Cubic KNa3BrI3 from first principles

This crystal was derived from KTl3BrI3 (Pm-3m; itself a randomly generated crystal) by replacing Tl by Na.

How was it computed?
PBEsol: plane-wave DFT (VASP), gave the structure
HSE06@PBE: hybrid DFT (GPAW), at the PBEsol geometry
MACE-MPA-0: machine-learned potential, relaxed for itself
r2SCAN: meta-GGA DFT (GPAW), at the PBEsol geometry

Computing times, on virtual CPUs of a shared server
Method | k-points | One run
PBEsol (VASP) | 4×4×4 | not given
r2SCAN (GPAW) | 4×4×4 | 4 min on 2 CPUs
HSE06@PBE (GPAW) | 2×2×2 | 32 s on 2 CPUs
MACE-MPA-0 | n/a | under 1 s on 1 CPU
One run is the wall time to compute the 8-atom cell from scratch, at fixed geometry with those k-points, plus any analysis of its bands, orbitals and charges, which differs between methods.

Spin-orbit coupling is left out of the properties listed below, though the crystal holds I. The formation energy's elemental references include the Br2 molecule and the I2 molecule.

Where are the atoms?
The crystal is cubic (Pm-3m). Its primitive cell in fractional coordinates:
a, b, c = 6.507, 6.507, 6.507 Å; α, β, γ = 90°, 90°, 90°
K 0.5 0.5 0.5
Br 0 0 0
I 0.5 0.5 0
I 0 0.5 0.5
I 0.5 0 0.5
Na 0 0.5 0
Na 0.5 0 0
Na 0 0 0.5

K has 6 I at 3.25 Å; Na has 2 Br at 3.25 and 4 I at 3.25 Å.

What is known of its stability?
At 0 K, PBEsol finds a vibration that is very soft or unstable.

What does the calculation predict?
Property | Method and value
Band gap (eV) | PBEsol gives 3.43, HSE06@PBE gives 4.46, r2SCAN gives 4.28
Formation energy (eV/atom) | PBEsol gives −1.479, MACE-MPA-0 gives −1.480
Volume per atom (Å³) | PBEsol gives 34.44, MACE-MPA-0 gives 36.62
Bulk modulus (GPa) | PBEsol gives 16, MACE-MPA-0 gives 15
Harmonic-mean electron mass (m_e) | PBEsol gives 0.302
Harmonic-mean hole mass (m_e) | PBEsol gives 0.82

In PBEsol the gap is direct; the valence edge is mainly I p; the conduction edge is mainly Na s and I s. mBJ in the program VASP has no result, as it failed a test of convergence.